Relaxed surfaces of AlSe16Sc12 (I-43m)

Miller indices refer to the conventional cell with roughly a = 10.9 Å. A slab's termination, or an adsorbate's site, needn't be the most stable one. Unless it was free, the lattice is the bulk crystal's, which may come from another functional.

A (100) slab (2 Al, 24 Sc and 32 Se atoms), relaxed in r2SCAN:
58
Lattice="10.8679 0 0 0 10.8679 0 0 0 23.1147" pbc="T T F"
Se 9.477 1.391 7.203
Se 1.391 9.477 7.203
Se 4.168 1.39 7.377
Se 6.806 4.062 7.385
Se 1.39 4.168 7.377
Se 9.478 6.7 7.377
Se 4.062 6.806 7.385
Se 6.7 9.478 7.377
Sc 6.837 1.288 7.733
Sc 9.579 4.031 7.733
Sc 4.071 4.071 7.724
Sc 1.288 6.837 7.733
Sc 6.797 6.797 7.724
Sc 4.031 9.579 7.733
Al 0 0 8.607
Sc 4.079 1.333 10.126
Se 1.353 1.353 10.13
Sc 1.333 4.079 10.126
Sc 9.535 6.789 10.126
Sc 6.789 9.535 10.126
Se 9.515 9.515 10.13
Sc 6.763 4.105 10.209
Sc 4.105 6.763 10.209
Se 6.83 1.379 10.292
Se 9.489 4.038 10.292
Se 4.052 4.052 10.324
Se 1.379 6.83 10.292
Se 6.816 6.816 10.324
Se 4.038 9.489 10.292
Se 4.055 1.396 12.823
Se 9.486 1.382 12.791
Se 1.396 4.055 12.823
Se 9.472 6.813 12.823
Se 1.382 9.486 12.791
Se 6.813 9.472 12.823
Sc 1.329 1.329 12.906
Sc 9.539 9.539 12.906
Sc 6.767 1.355 12.989
Se 6.787 4.081 12.985
Sc 9.513 4.101 12.989
Sc 1.355 6.767 12.989
Se 4.081 6.787 12.985
Sc 4.101 9.513 12.989
Al 5.434 5.434 14.508
Sc 4.146 1.403 15.382
Sc 9.504 1.363 15.391
Sc 1.403 4.146 15.382
Sc 9.465 6.722 15.382
Sc 1.363 9.504 15.391
Sc 6.722 9.465 15.382
Se 6.824 1.266 15.738
Se 1.372 1.372 15.73
Se 9.602 4.044 15.738
Se 1.266 6.824 15.738
Se 9.495 9.495 15.73
Se 4.044 9.602 15.738
Se 4.043 4.043 15.911
Se 6.825 6.825 15.911

A (510) slab (5 Al, 60 Sc and 80 Se atoms), relaxed in r2SCAN:
145
Lattice="10.8679 0 0 -5.434 27.7079 0 0 0 25.5914" pbc="T T F"
Se -3.865 27.408 7.061
Se 1.178 27.35 7.34
Sc -1.385 27.515 7.757
Se 9.496 2.276 7.889
Se 3.877 16.119 7.944
Se -1.153 16.179 7.936
Al 5.265 25.541 7.922
Se 4.092 2.363 7.954
Se 1.37 19.007 8.118
Sc 1.301 2.076 8.181
Sc 6.826 2.129 8.201
Se 1.389 4.77 8.419
Se 6.819 4.878 8.446
Sc 1.373 16.477 8.4
Se 6.822 18.744 8.446
Sc -1.374 18.728 8.679
Sc 4.154 18.668 8.727
Sc 9.587 4.822 8.784
Sc 4.074 4.875 8.816
Se -1.395 7.5 8.789
Se -1.356 21.421 8.768
Se 4.162 7.506 8.967
Se 4.079 21.338 9.022
Sc 6.834 7.495 9.338
Se 1.403 10.162 9.347
Sc -4.091 21.307 9.308
Sc 1.366 21.394 9.261
Se 6.713 10.162 9.523
Se -4.01 23.954 9.548
Se 1.284 23.994 9.482
Sc -1.392 23.9 9.833
Sc 4.05 10.012 9.857
Sc 1.386 26.64 9.961
Se -1.386 12.739 10.05
Se 4.03 12.728 10.092
Se 4.08 26.674 10.05
Se -1.383 26.638 10.182
Sc 6.793 12.706 10.346
Sc 1.271 12.594 10.406
Al -0.006 8.551 10.451
Sc -1.371 15.369 10.523
Sc 9.534 1.589 10.559
Sc 4.11 15.43 10.579
Se 6.792 15.412 10.557
Se 1.378 1.556 10.707
Se 6.811 1.589 10.743
Sc 4.099 1.656 10.699
Se 1.361 15.332 10.715
Sc 1.335 4.278 11.122
Sc 6.767 4.269 11.205
Se -1.376 18.076 11.182
Se 3.998 18.099 11.233
Sc 6.728 18.123 11.151
Se 9.493 4.267 11.281
Se 4.058 4.278 11.352
Se 1.358 6.939 11.676
Sc 4.092 6.957 11.672
Sc 4.157 20.783 11.73
Se 6.841 6.901 11.829
Se -3.991 20.775 11.817
Se 1.393 20.839 11.779
Se -1.357 9.578 12.21
Sc 6.787 9.572 12.215
Sc 1.355 23.539 12.199
Se 4.067 23.45 12.276
Sc -4.104 23.457 12.268
Se 4.038 9.576 12.378
Se -1.361 23.417 12.374
Se 1.369 26.214 12.648
Sc -1.342 12.242 12.742
Se -4.063 26.15 12.678
Sc 4.086 26.112 12.712
Al -0.005 19.182 12.796
Sc -1.342 26.123 12.85
Se 1.369 12.151 12.943
Se 6.805 12.215 12.913
Sc 4.086 12.253 12.88
Se 9.472 1.081 13.214
Se -1.361 14.948 13.218
Se 4.067 14.915 13.315
Sc 6.764 14.908 13.323
Sc 1.353 1.085 13.377
Se 4.077 1.079 13.381
Sc 1.355 14.826 13.392
Se 1.407 3.756 13.762
Se 1.393 17.526 13.812
Se 6.877 17.59 13.774
Se 6.792 3.718 13.916
Sc 9.526 3.7 13.919
Sc 4.157 17.581 13.862
Se 9.492 6.379 14.24
Se 4.059 6.39 14.31
Sc 1.333 6.387 14.386
Sc 6.728 20.242 14.44
Se -1.376 20.289 14.409
Se 3.998 20.265 14.359
Sc 6.769 6.379 14.469
Se 1.377 9.068 14.849
Sc -1.335 9 14.893
Se 6.812 9.101 14.884
Se 1.361 23.033 14.876
Sc 4.1 9.068 15.032
Sc 4.11 22.935 15.013
Se -4.076 22.953 15.035
Al 5.428 2.106 15.141
Sc -1.371 22.996 15.068
Sc -4.074 25.659 15.245
Sc 1.271 25.77 15.185
Se -1.383 11.727 15.41
Se 4.08 11.691 15.541
Se -1.386 25.625 15.541
Se 4.03 25.637 15.499
Sc 1.386 11.725 15.63
Sc 9.484 0.644 15.735
Sc -1.392 14.465 15.759
Se 6.858 14.41 16.044
Se 1.279 0.495 16.068
Se 1.284 14.371 16.11
Se 6.837 0.495 16.245
Sc 1.4 3.162 16.253
Sc 1.366 16.97 16.331
Sc 6.777 17.058 16.283
Se 9.596 3.151 16.624
Se 4.079 17.027 16.57
Se 4.039 3.157 16.802
Sc 4.153 5.835 16.807
Sc 9.508 5.782 16.775
Se -1.356 16.944 16.823
Sc -1.374 19.637 16.912
Sc 4.154 19.696 16.865
Se 1.385 5.778 17.146
Se 6.822 19.621 17.146
Se 6.823 5.887 17.172
Sc 1.373 21.888 17.191
Sc 1.392 8.528 17.391
Sc 6.735 8.581 17.411
Se 1.37 19.358 17.473
Se -1.342 8.294 17.638
Se 3.877 22.246 17.647
Se 4.062 8.381 17.702
Al 5.265 12.824 17.669
Se -1.153 22.186 17.656
Sc -1.385 10.85 17.834
Se 1.178 11.015 18.251
Se 7.003 10.957 18.531

A (510) slab (5 Al, 60 Sc and 80 Se atoms), relaxed in r2SCAN with the first 65 atoms held:
145
Lattice="10.8679 0 0 -5.434 27.7079 0 0 0 27.7489" pbc="T T F"
Se 4.053 1.048 11.713
Se 9.478 1.052 11.718
Sc 1.328 14.895 11.702
Sc 6.762 14.896 11.702
Sc 1.327 1.09 11.775
Se -1.376 14.947 11.762
Se 4.058 14.931 11.773
Sc 4.107 17.62 12.247
Sc 9.541 3.694 12.296
Se 1.39 3.751 12.258
Se 6.814 3.756 12.254
Se 1.381 17.558 12.289
Se 6.824 17.563 12.285
Sc 1.328 6.418 12.841
Se 4.058 6.366 12.781
Sc 6.762 6.419 12.841
Se 9.492 6.383 12.77
Sc 6.761 20.224 12.768
Se -1.381 20.265 12.83
Se 4.044 20.262 12.825
Al 5.434 2.131 13.337
Se 1.376 9.082 13.309
Se 6.81 9.093 13.326
Sc -1.328 22.949 13.313
Se 1.376 22.878 13.348
Sc 4.106 22.949 13.312
Sc -1.328 9.022 13.362
Sc 4.106 9.021 13.361
Se -4.058 22.889 13.365
Se -1.39 11.709 13.849
Se 4.053 11.705 13.844
Sc -4.106 25.553 13.833
Sc 1.328 25.552 13.834
Sc 1.327 11.747 13.906
Se -1.376 25.604 13.894
Se 4.058 25.588 13.905
Se 1.39 0.512 14.417
Se 6.814 0.507 14.42
Sc 9.541 0.569 14.379
Sc -1.327 14.351 14.427
Se 1.39 14.408 14.389
Se 6.814 14.413 14.386
Sc 1.327 3.173 14.9
Se -1.376 17.04 14.901
Se 4.058 17.023 14.912
Se 4.053 3.214 14.962
Se 9.478 3.211 14.957
Sc 1.328 17.075 14.973
Sc 6.762 17.076 14.972
Sc 4.106 5.898 15.445
Sc 9.54 5.898 15.444
Se 1.376 19.739 15.441
Se 1.376 5.838 15.496
Se 6.81 5.827 15.48
Al 5.434 12.788 15.469
Sc -1.328 19.679 15.493
Sc 4.106 19.678 15.492
Se 6.81 19.75 15.457
Se -1.376 8.537 16.036
Sc 1.328 8.502 15.964
Sc 6.762 8.501 15.965
Se 4.058 8.553 16.025
Se -1.39 22.366 15.98
Sc 1.327 22.404 16.038
Se 4.053 22.362 15.976
Se -1.362 7.429 7.332
Se 4.429 7.537 7.46
Se 1.421 10.198 7.821
Sc 7.048 7.826 7.877
Se 6.759 10.366 8.003
Sc 4.064 10.057 8.195
Se 4.071 12.854 8.388
Se -1.378 12.916 8.471
Sc 1.294 12.69 8.757
Sc 6.812 12.864 8.814
Al 0.035 8.474 8.91
Se 6.822 15.566 8.931
Se 1.394 15.39 8.969
Sc 4.072 15.438 9.249
Sc -1.267 15.474 9.28
Se -1.368 18.163 9.385
Se 4.156 18.121 9.505
Sc 6.839 18.183 9.819
Se 1.374 20.84 9.921
Se 6.711 20.842 10.042
Se 1.421 6.871 10.11
Sc 4.051 7.186 10.07
Se 6.752 6.95 10.244
Sc 4.031 20.68 10.316
Se 4.052 23.464 10.511
Se -1.394 23.537 10.589
Se -1.328 9.604 10.672
Sc 6.834 9.668 10.691
Se 4.063 9.684 10.757
Sc -4.074 23.405 10.836
Sc 1.276 23.359 10.851
Se -4.074 26.158 11.014
Al 0.004 19.211 11.078
Se 1.374 26.04 11.082
Sc -1.332 12.267 11.16
Sc 4.117 12.325 11.162
Se 1.381 12.195 11.271
Se 6.823 12.256 11.359
Sc -1.295 26.114 11.405
Sc 4.052 26.086 11.375
Sc -1.429 11.306 16.358
Se 1.396 25.036 16.446
Se -4.081 24.981 16.526
Sc -1.363 24.966 16.576
Se 1.252 11.126 16.656
Se 6.794 11.125 16.682
Sc 1.409 13.798 16.862
Se 4.067 27.51 16.924
Se -1.367 27.588 16.851
Sc -4.078 27.669 17.089
Sc 1.34 27.682 17.127
Se 4.074 13.811 17.223
Se -1.28 13.857 17.171
Sc -1.368 16.529 17.428
Sc 4.153 16.487 17.394
Sc 4.131 2.319 17.613
Sc 9.511 2.351 17.593
Se 6.818 2.721 17.561
Se 1.389 2.752 17.578
Se 6.822 16.551 17.713
Se 1.378 16.439 17.753
Al 5.433 23.35 17.753
Sc 6.716 19.23 17.947
Sc 1.374 19.176 17.956
Se 4.048 19.059 18.218
Se -1.372 19.138 18.295
Sc -1.401 21.91 18.486
Se 1.283 21.734 18.745
Se -4.056 21.732 18.91
Sc 1.421 24.388 18.924
Se -1.259 24.434 19.287
Se 4.06 24.399 19.429
Sc -1.329 27.129 19.444
Sc 4.142 27.094 19.451
Se -4.029 26.929 19.76
Sc 1.385 1.761 19.931
Sc 6.804 1.766 19.921
Se 1.404 26.904 19.867
Se 4.096 2.025 20.345
Se 9.536 2.005 20.323

A (310) slab (3 Al, 36 Sc and 48 Se atoms), relaxed in r2SCAN:
87
Lattice="10.8679 0 0 -5.434 17.1837 0 0 0 25.2879" pbc="T T F"
Se 4.291 1.072 7.427
Se 9.326 1.026 7.453
Sc 6.818 1.309 7.931
Se 6.811 3.854 7.969
Se 1.568 12.168 7.971
Se 6.606 12.118 8.25
Se 1.393 3.547 8.267
Sc 4.064 3.501 8.493
Sc 9.593 3.453 8.539
Al -0.196 10.25 8.621
Sc 4.051 12.227 8.671
Se 4.084 6.155 8.924
Se -1.377 14.568 9.081
Se -1.347 6.061 9.171
Se 4.045 14.707 9.219
Sc 6.811 6.064 9.417
Sc 1.278 14.363 9.376
Sc -4.066 14.511 9.363
Sc 1.349 5.969 9.451
Sc -1.365 17.131 9.888
Se -4.061 17.182 9.94
Sc 9.561 0.078 10.014
Se 1.433 8.56 10.039
Se 6.721 8.606 9.979
Se 1.364 17.054 10.074
Sc 4.048 8.453 10.31
Sc 6.817 11.161 10.79
Se 4.067 2.541 10.898
Sc 1.302 2.596 10.874
Se -1.364 11.171 10.86
Se 9.434 2.594 10.965
Se 4.047 11.118 10.994
Sc -1.357 13.711 11.682
Sc -1.266 5.17 11.791
Se 1.457 5.134 11.876
Se 6.832 5.207 11.85
Se 1.363 13.638 11.869
Se -4.071 13.715 11.854
Sc 4.078 13.74 11.881
Se -1.358 16.355 12.504
Al 5.431 3.437 12.644
Sc 6.796 7.825 12.614
Sc -4.102 16.334 12.618
Se 4.071 16.33 12.637
Se -1.363 7.727 12.651
Sc 1.332 7.723 12.67
Sc 1.362 16.232 12.674
Se 4.076 7.702 12.784
Se 1.457 1.739 13.412
Se 6.832 1.666 13.438
Sc -1.356 10.317 13.407
Se 1.363 10.342 13.434
Se 6.797 10.419 13.419
Sc 9.602 1.703 13.497
Sc 4.077 10.346 13.606
Se 9.434 4.28 14.323
Se -1.387 12.94 14.294
Sc 1.302 4.278 14.414
Se 4.067 4.332 14.389
Se 4.07 12.886 14.428
Sc 1.383 12.896 14.498
Sc -1.386 15.604 14.977
Se 6.798 7.003 15.214
Se -4.001 15.497 15.249
Sc -1.307 6.795 15.274
Se 1.373 6.875 15.348
Se 1.287 15.452 15.309
Sc 4.069 6.926 15.4
Sc 1.349 0.904 15.837
Sc 6.811 0.81 15.871
Sc 1.368 9.546 15.924
Sc 6.712 9.694 15.912
Se 9.521 0.813 16.117
Se -1.389 9.35 16.069
Se 4.056 9.49 16.207
Se 4.084 0.718 16.364
Sc -1.383 11.831 16.616
Sc 9.593 3.42 16.749
Al 5.238 13.807 16.667
Sc 4.064 3.373 16.795
Se 1.393 3.327 17.021
Se 1.172 11.939 17.038
Se 6.811 3.019 17.319
Se 7.002 11.889 17.317
Sc 6.818 5.564 17.357
Se -1.542 5.847 17.834
Se 4.291 5.802 17.861

A (411) slab (4 Al, 48 Sc and 64 Se atoms), relaxed in r2SCAN with the first 51 atoms held:
116
Lattice="15.3696 0 0 -7.6848 16.3019 0 0 0 27.7029" pbc="T T F"
Se 1.952 2.271 11.868
Se 5.738 2.275 11.859
Se 9.631 2.275 11.859
Se 13.417 2.271 11.868
Sc 5.807 10.426 11.859
Sc 9.563 10.426 11.859
Sc 7.685 4.024 12.545
Se -3.832 12.187 12.535
Se 3.832 12.187 12.535
Sc 3.843 4.107 12.573
Sc 11.527 4.107 12.573
Se 0 12.248 12.561
Se 7.685 12.24 12.568
Se -1.886 5.883 13.15
Se 1.886 5.883 13.15
Sc -5.72 14.047 13.141
Sc -1.965 14.049 13.141
Sc 1.965 14.049 13.141
Sc 5.72 14.047 13.141
Al 0 1.811 13.17
Se 5.799 5.902 13.157
Se 9.571 5.902 13.157
Sc 3.842 7.646 13.825
Sc 11.528 7.646 13.825
Se 0 15.815 13.832
Se 7.685 15.812 13.821
Se -3.852 15.876 13.839
Se 3.852 15.876 13.839
Sc 0 7.729 13.855
Sc 5.807 1.369 14.421
Sc 9.563 1.369 14.421
Se -1.946 9.52 14.421
Se 1.946 9.52 14.421
Se 5.732 9.517 14.43
Se 9.637 9.517 14.43
Se 3.832 3.131 15.096
Se 11.537 3.131 15.096
Se 0 3.192 15.122
Se 7.685 3.183 15.13
Sc 0 11.269 15.106
Sc -3.842 11.352 15.135
Sc 3.842 11.352 15.135
Sc -1.965 4.992 15.703
Sc 1.965 4.992 15.703
Sc 5.72 4.991 15.702
Sc 9.65 4.991 15.702
Al 7.685 9.057 15.732
Se -5.799 13.129 15.711
Se -1.886 13.147 15.718
Se 1.886 13.147 15.718
Se 5.799 13.129 15.711
Sc 3.913 6.304 7.904
Sc 11.457 6.304 7.904
Se 5.835 7.925 7.966
Se 9.535 7.925 7.966
Se -1.923 7.764 8.082
Se 1.923 7.764 8.082
Sc -3.815 9.493 8.966
Sc 3.815 9.493 8.966
Sc 7.685 9.556 8.965
Se -1.952 11.424 9.131
Se 1.952 11.424 9.131
Se 5.745 11.454 9.196
Se 9.625 11.454 9.196
Se 3.813 4.933 9.993
Se 11.556 4.933 9.993
Se 7.685 5.005 10.002
Sc 7.685 13.125 10.144
Sc -3.748 13.125 10.171
Sc 3.748 13.125 10.171
Al 0 10.933 10.469
Se -5.726 14.933 10.493
Se 5.726 14.933 10.493
Se -1.95 15.07 10.533
Se 1.95 15.07 10.533
Sc 5.824 6.799 10.566
Sc 9.546 6.799 10.566
Sc -2.157 6.98 10.67
Sc 2.157 6.98 10.67
Se 0 8.566 11.222
Sc 3.76 0.382 11.441
Sc 7.685 0.395 11.41
Sc 11.609 0.382 11.441
Se 7.685 8.577 11.396
Se -3.896 8.693 11.4
Se 3.896 8.693 11.4
Sc -3.807 14.887 16.431
Sc 3.807 14.887 16.431
Sc 7.685 14.919 16.446
Se 3.804 6.719 16.507
Se 7.685 6.678 16.462
Se 11.566 6.719 16.507
Se 0 6.679 16.597
Sc -1.899 8.622 16.844
Sc 1.899 8.622 16.844
Se 2.078 0.435 16.892
Se 13.291 0.435 16.892
Se 5.725 0.476 17.065
Se 9.645 0.476 17.065
Sc 0 1.68 17.568
Al 0 15.655 17.59
Se -3.756 10.351 17.743
Se 3.756 10.351 17.743
Se 7.685 10.282 17.801
Se 0 10.364 17.81
Sc 5.719 12.112 18.048
Sc 9.65 12.112 18.048
Sc -1.969 12.304 18.124
Sc 1.969 12.304 18.124
Se -3.926 13.924 19.035
Se 3.926 13.924 19.035
Se 7.685 13.618 19.077
Se 0 13.894 19.15
Sc -6.024 15.613 19.178
Sc 6.024 15.613 19.178
Se 0 1.162 20.147
